Relaxed crystal structures

ScNiRh2B (P4/mmm), relaxed in r2SCAN:
{"group": "P4/mmm", "cell": {"a": 4.1, "c": 3.856}, "sites": [["Sc", "1a", 0, 0, 0], ["Ni", "1c", 0.5, 0.5, 0], ["Rh", "2e", 0, 0.5, 0.5], ["B", "1d", 0.5, 0.5, 0.5]]}

Ta2NiRhB2 (Pmn21), relaxed in r2SCAN:
{"group": "Pmn2_1", "cell": {"a": 3.325, "b": 6.013, "c": 6.933}, "sites": [["Ta", "2a", 0, 0.786, 0.18], ["Ta", "2a", 0, 0.2735, 0.3267], ["Ni", "2a", 0, 0.9049, 0.5633], ["Rh", "2a", 0, 0.3902, 0.9486], ["B", "2a", 0, 0.5023, 0.6329], ["B", "2a", 0, 0.0094, 0.8772]]}

W2NiRhB2 (Pmn21), relaxed in r2SCAN:
{"group": "Pmn2_1", "cell": {"a": 3.286, "b": 5.931, "c": 6.736}, "sites": [["W", "2a", 0, 0.7887, 0.178], ["W", "2a", 0, 0.2697, 0.3412], ["Ni", "2a", 0, 0.903, 0.5685], ["Rh", "2a", 0, 0.3953, 0.9578], ["B", "2a", 0, 0.5061, 0.6449], ["B", "2a", 0, 0.0157, 0.88]]}

W2NiRh2Ir3 (Amm2), relaxed in r2SCAN:
{"group": "Amm2", "cell": {"a": 4.346, "b": 5.45, "c": 9.406}, "sites": [["W", "2a", 0, 0, 0.3333], ["Ni", "2a", 0, 0, 0.8285], ["Ir", "4d", 0, 0.2479, 0.0825], ["W", "2b", 0.5, 0, 0.6691], ["Ir", "2b", 0.5, 0, 0.1614], ["Rh", "4e", 0.5, 0.2468, 0.9099]]}

Ta10Ni2Rh3 (Pnnm), relaxed in r2SCAN:
{"group": "Pnnm", "cell": {"a": 9.761, "b": 9.721, "c": 5.081}, "sites": [["Rh", "2a", 0, 0, 0], ["Ta", "4g", 0.3954, 0.3942, 0], ["Ta", "4g", 0.4612, 0.127, 0], ["Ta", "4g", 0.1273, 0.4637, 0], ["Rh", "4g", 0.7416, 0.0738, 0], ["Ni", "4g", 0.0688, 0.7385, 0], ["Ta", "8h", 0.1775, 0.1795, 0.2516]]}

V5NiRh2 (P-4m2), relaxed in r2SCAN:
{"group": "P-4m2", "cell": {"a": 4.669, "c": 4.799}, "sites": [["Ni", "1a", 0, 0, 0], ["V", "1d", 0, 0, 0.5], ["Rh", "2g", 0, 0.5, 0.7391], ["V", "4k", 0.2514, 0.5, 0.2384]]}

Ta2NiRhBe2 (Cmcm), relaxed in r2SCAN:
{"group": "Cmcm", "cell": {"a": 4.69, "b": 8.367, "c": 7.718}, "sites": [["Ta", "8f", 0, 0.3358, 0.056], ["Rh", "4a", 0, 0, 0], ["Ni", "4c", 0, 0.809, 0.25], ["Be", "8g", 0.2545, 0.0775, 0.25]]}

W4Ni2Rh3Ir7 (Pm), relaxed in r2SCAN:
{"group": "Pm", "cell": {"a": 5.472, "b": 4.334, "c": 9.807, "beta": 106.2}, "sites": [["Rh", "1a", 0.2917, 0, 0.0833], ["Ir", "1a", 0.7893, 0, 0.0835], ["W", "1a", 0.1643, 0, 0.3332], ["Ni", "1a", 0.6625, 0, 0.3259], ["Ir", "1a", 0.5349, 0, 0.5832], ["Ir", "1a", 0.0468, 0, 0.5835], ["W", "1a", 0.4104, 0, 0.8234], ["Rh", "1a", 0.915, 0, 0.8339], ["W", "1b", 0.5842, 0.5, 0.1699], ["Rh", "1b", 0.0798, 0.5, 0.1593], ["Ir", "1b", 0.4592, 0.5, 0.4088], ["Ir", "1b", 0.9478, 0.5, 0.4099], ["W", "1b", 0.8294, 0.5, 0.6605], ["Ni", "1b", 0.3338, 0.5, 0.6683], ["Ir", "1b", 0.705, 0.5, 0.9115], ["Ir", "1b", 0.2056, 0.5, 0.9108]]}

W5Ni2Rh3Ir6 (Pm), relaxed in r2SCAN:
{"group": "Pm", "cell": {"a": 5.472, "b": 4.341, "c": 9.878, "beta": 106.12}, "sites": [["Ir", "1a", 0.2917, 0, 0.0833], ["Ir", "1a", 0.7797, 0, 0.0833], ["W", "1a", 0.1633, 0, 0.3379], ["Ni", "1a", 0.6581, 0, 0.3279], ["Rh", "1a", 0.5315, 0, 0.5877], ["Ir", "1a", 0.0422, 0, 0.5886], ["W", "1a", 0.4045, 0, 0.8244], ["Rh", "1a", 0.9139, 0, 0.838], ["W", "1b", 0.5816, 0.5, 0.1765], ["W", "1b", 0.0729, 0.5, 0.1588], ["Ir", "1b", 0.4579, 0.5, 0.4149], ["Ir", "1b", 0.9438, 0.5, 0.4146], ["W", "1b", 0.8266, 0.5, 0.6657], ["Ni", "1b", 0.3263, 0.5, 0.6643], ["Ir", "1b", 0.6932, 0.5, 0.9063], ["Rh", "1b", 0.199, 0.5, 0.9081]]}

W5Ni2Rh2Ir7 (Pm), relaxed in r2SCAN:
{"group": "Pm", "cell": {"a": 5.478, "b": 4.342, "c": 9.89, "beta": 106.12}, "sites": [["Ir", "1a", 0.2917, 0, 0.0833], ["Ir", "1a", 0.7801, 0, 0.0835], ["W", "1a", 0.163, 0, 0.338], ["Ni", "1a", 0.6589, 0, 0.3286], ["Ir", "1a", 0.5322, 0, 0.5878], ["Ir", "1a", 0.0432, 0, 0.5885], ["W", "1a", 0.4068, 0, 0.8247], ["Rh", "1a", 0.9156, 0, 0.8386], ["W", "1b", 0.5821, 0.5, 0.1763], ["W", "1b", 0.0737, 0.5, 0.1589], ["Ir", "1b", 0.4594, 0.5, 0.4141], ["Ir", "1b", 0.9438, 0.5, 0.414], ["W", "1b", 0.8263, 0.5, 0.6662], ["Ni", "1b", 0.3264, 0.5, 0.6642], ["Ir", "1b", 0.6951, 0.5, 0.9075], ["Rh", "1b", 0.2006, 0.5, 0.9083]]}

Ta6NiRh (Pm-3), relaxed in r2SCAN:
{"group": "Pm-3", "cell": {"a": 5.102}, "sites": [["Ni", "1a", 0, 0, 0], ["Rh", "1b", 0.5, 0.5, 0.5], ["Ta", "6f", 0.2494, 0, 0.5]]}

Ta2NiRh2Ir3 (P-4m2), relaxed in r2SCAN:
{"group": "P-4m2", "cell": {"a": 3.881, "c": 7.577}, "sites": [["Ta", "1a", 0, 0, 0], ["Ta", "1d", 0, 0, 0.5], ["Ni", "1b", 0.5, 0.5, 0], ["Ir", "1c", 0.5, 0.5, 0.5], ["Rh", "2g", 0, 0.5, 0.2443], ["Ir", "2g", 0, 0.5, 0.756]]}

Ta2NiOs3Rh2 (P-4m2), relaxed in r2SCAN:
{"group": "P-4m2", "cell": {"a": 3.916, "c": 7.466}, "sites": [["Ta", "1a", 0, 0, 0], ["Ta", "1d", 0, 0, 0.5], ["Ni", "1b", 0.5, 0.5, 0], ["Os", "1c", 0.5, 0.5, 0.5], ["Rh", "2g", 0, 0.5, 0.2398], ["Os", "2g", 0, 0.5, 0.7508]]}

Ta2NiOs2Rh (Pmma), relaxed in PBEsol:
{"group": "Pmma", "cell": {"a": 5.33, "b": 4.327, "c": 7.473}, "sites": [["Ta", "2e", 0.25, 0, 0.3377], ["Ta", "2f", 0.25, 0.5, 0.8272], ["Ni", "2e", 0.25, 0, 0.6673], ["Os", "2a", 0, 0, 0], ["Os", "2d", 0, 0.5, 0.5], ["Rh", "2f", 0.25, 0.5, 0.1655]]}

Ta4Ni3Os3Rh2 (Pm), relaxed in r2SCAN:
{"group": "Pm", "cell": {"a": 5.343, "b": 4.284, "c": 7.454, "beta": 89.74}, "sites": [["Ta", "1a", 0.25, 0, 0.337], ["Ta", "1a", 0.7618, 0, 0.665], ["Ni", "1a", 0.2595, 0, 0.6629], ["Ni", "1a", 0.7541, 0, 0.3318], ["Os", "1a", 0.0081, 0, -0.0048], ["Rh", "1a", 0.5133, 0, -0.0091], ["Ta", "1b", 0.2439, 0.5, 0.824], ["Ta", "1b", 0.7777, 0.5, 0.1648], ["Rh", "1b", 0.2724, 0.5, 0.163], ["Ni", "1b", 0.7522, 0.5, 0.8329], ["Os", "1b", 0.0059, 0.5, 0.5002], ["Os", "1b", 0.5103, 0.5, 0.5032]]}

Ta2NiOs3Rh2 (P4mm), relaxed in r2SCAN:
{"group": "P4mm", "cell": {"a": 3.886, "c": 7.582}, "sites": [["Ta", "1a", 0, 0, 0], ["Ta", "1a", 0, 0, 0.5014], ["Ni", "1b", 0.5, 0.5, -0.0022], ["Os", "1b", 0.5, 0.5, 0.4982], ["Rh", "2c", 0.5, 0, 0.245], ["Os", "2c", 0.5, 0, 0.7567]]}

Ta4Ni2Rh3Ir7 (P-4m2), relaxed in r2SCAN:
{"group": "P-4m2", "cell": {"a": 3.887, "c": 15.154}, "sites": [["Ta", "1a", 0, 0, 0], ["Rh", "1b", 0.5, 0.5, 0], ["Ta", "1d", 0, 0, 0.5], ["Ir", "1c", 0.5, 0.5, 0.5], ["Ta", "2e", 0, 0, 0.2504], ["Ni", "2f", 0.5, 0.5, 0.2487], ["Ir", "2g", 0, 0.5, 0.1279], ["Ir", "2g", 0, 0.5, 0.8724], ["Rh", "2g", 0, 0.5, 0.3723], ["Ir", "2g", 0, 0.5, 0.6276]]}

W4Ni2Rh3Ir7 (Pm), relaxed in r2SCAN:
{"group": "Pm", "cell": {"a": 5.482, "b": 4.316, "c": 9.453, "beta": 89.95}, "sites": [["Rh", "1a", 0.245, 0, 0.0833], ["Ir", "1a", 0.7492, 0, 0.0842], ["W", "1a", -0.0035, 0, 0.3322], ["Ni", "1a", 0.498, 0, 0.327], ["Ir", "1a", 0.2429, 0, 0.5829], ["Ir", "1a", 0.7551, 0, 0.5829], ["W", "1a", -0.0021, 0, 0.8253], ["Rh", "1a", 0.4975, 0, 0.8292], ["W", "1b", 0.4975, 0.5, 0.1647], ["Rh", "1b", -0.0007, 0.5, 0.1615], ["Ir", "1b", 0.2533, 0.5, 0.4064], ["Ir", "1b", 0.7408, 0.5, 0.4075], ["W", "1b", 0.498, 0.5, 0.6588], ["Ni", "1b", -0.002, 0.5, 0.6633], ["Ir", "1b", 0.2494, 0.5, 0.9082], ["Ir", "1b", 0.7457, 0.5, 0.9076]]}

W4Ni2Rh3Ir7 (P-4m2), relaxed in r2SCAN:
{"group": "P-4m2", "cell": {"a": 3.864, "c": 15.02}, "sites": [["W", "1a", 0, 0, 0], ["Rh", "1b", 0.5, 0.5, 0], ["W", "1d", 0, 0, 0.5], ["Ir", "1c", 0.5, 0.5, 0.5], ["Ni", "2e", 0, 0, 0.25], ["W", "2f", 0.5, 0.5, 0.2489], ["Ir", "2g", 0, 0.5, 0.1284], ["Ir", "2g", 0, 0.5, 0.8731], ["Rh", "2g", 0, 0.5, 0.3732], ["Ir", "2g", 0, 0.5, 0.6272]]}
